Relaxed structures: monolayer phosphorene on ZrTe2

The learned potential PET-MAD placed the sheet on the contact. DFT then relaxed the sheet and the contact's outer planes.

The sheet on a slab of the contact (P44Te48Zr24), relaxed in r2SCAN+rVV10:
116
Lattice="-9.8599 9.1731 0 -13.1466 -4.5865 0 0 0 30.1256" pbc="T T F"
Te -10.955 -3.822 7.123
Te -4.382 -1.529 7.123
Te -8.217 -0.764 7.123
Te -12.051 0 7.123
Te -15.885 0.764 7.123
Te -1.643 1.529 7.123
Te -5.478 2.293 7.123
Te -9.312 3.058 7.123
Te -13.147 3.822 7.123
Te -16.981 4.586 7.123
Te -6.573 6.115 7.123
Te -10.408 6.88 7.123
Zr -8.764 -3.058 8.897
Zr -12.599 -2.293 8.897
Zr -2.191 -0.764 8.897
Zr -6.025 0 8.897
Zr -9.86 0.764 8.897
Zr -13.694 1.529 8.897
Zr -17.529 2.293 8.897
Zr -3.287 3.058 8.897
Zr -7.121 3.822 8.897
Zr -10.955 4.587 8.897
Zr -14.79 5.351 8.897
Zr -8.217 7.644 8.897
Te -6.573 -2.293 10.664
Te -10.408 -1.529 10.664
Te -14.242 -0.764 10.664
Te 0 0 10.664
Te -3.834 0.764 10.664
Te -7.669 1.529 10.664
Te -11.503 2.293 10.664
Te -15.338 3.058 10.664
Te -19.172 3.822 10.664
Te -4.93 4.587 10.664
Te -8.764 5.351 10.664
Te -12.599 6.115 10.664
Te -10.986 -3.778 13.865
Te -14.823 -3.014 13.866
Te -4.409 -1.472 13.868
Te -8.243 -0.708 13.867
Te -12.074 0.051 13.865
Te -15.915 0.81 13.856
Te -19.76 1.571 13.867
Te -5.514 2.344 13.868
Te -9.341 3.117 13.879
Te -13.164 3.882 13.869
Te -17.005 4.639 13.859
Te -10.443 6.928 13.878
Zr -8.812 -2.975 15.619
Zr -12.653 -2.208 15.623
Zr -16.49 -1.451 15.626
Zr -2.232 -0.684 15.647
Zr -6.058 0.079 15.639
Zr -9.891 0.85 15.635
Zr -13.732 1.614 15.616
Zr -17.57 2.368 15.611
Zr -21.405 3.135 15.637
Zr -7.174 3.899 15.649
Zr -14.835 5.437 15.629
Zr -11.004 4.674 15.657
Te -13.214 -4.46 17.4
Te -6.638 -2.189 17.401
Te -10.47 -1.42 17.389
Te -14.312 -0.642 17.386
Te -18.134 0.121 17.402
Te -3.905 0.89 17.411
Te -7.731 1.632 17.413
Te -11.578 2.4 17.399
Te -15.411 3.171 17.379
Te -19.232 3.935 17.384
Te -8.822 5.47 17.422
Te -12.673 6.232 17.419
P -14.743 -1.856 20.895
P -11.466 -1.859 20.932
P -8.188 -1.851 20.895
P -16.389 -0.375 20.874
P -13.098 -0.374 20.917
P -9.829 -0.37 20.918
P -6.538 -0.376 20.872
P -3.234 -0.372 20.902
P -18.05 2.746 20.881
P -14.75 2.712 20.914
P -8.191 2.73 20.927
P -4.898 2.742 20.863
P -19.685 4.238 20.938
P -16.389 4.206 20.878
P -13.101 4.181 20.893
P -9.837 4.196 20.925
P -6.554 4.212 20.89
P -14.741 7.327 20.874
P -11.443 7.336 20.912
P -8.179 7.349 20.913
P -11.462 2.705 20.967
P -9.816 8.825 20.967
P -14.759 -2.654 23.004
P -11.457 -2.657 23.041
P -8.164 -2.664 22.996
P -16.405 0.436 22.977
P -13.12 0.431 23.023
P -9.817 0.43 23.025
P -6.526 0.438 22.973
P -3.251 0.456 22.994
P -18.038 1.915 22.972
P -14.762 1.907 23.014
P -8.174 1.902 23.017
P -4.896 1.921 22.962
P -19.672 5.042 23.038
P -16.389 5.031 22.971
P -13.112 5.032 22.975
P -9.821 5.036 23.009
P -6.533 5.03 22.985
P -14.75 6.503 22.968
P -11.469 6.5 22.999
P -8.175 6.502 22.996
P -13.11 -4.122 23.062
P -11.469 1.897 23.063
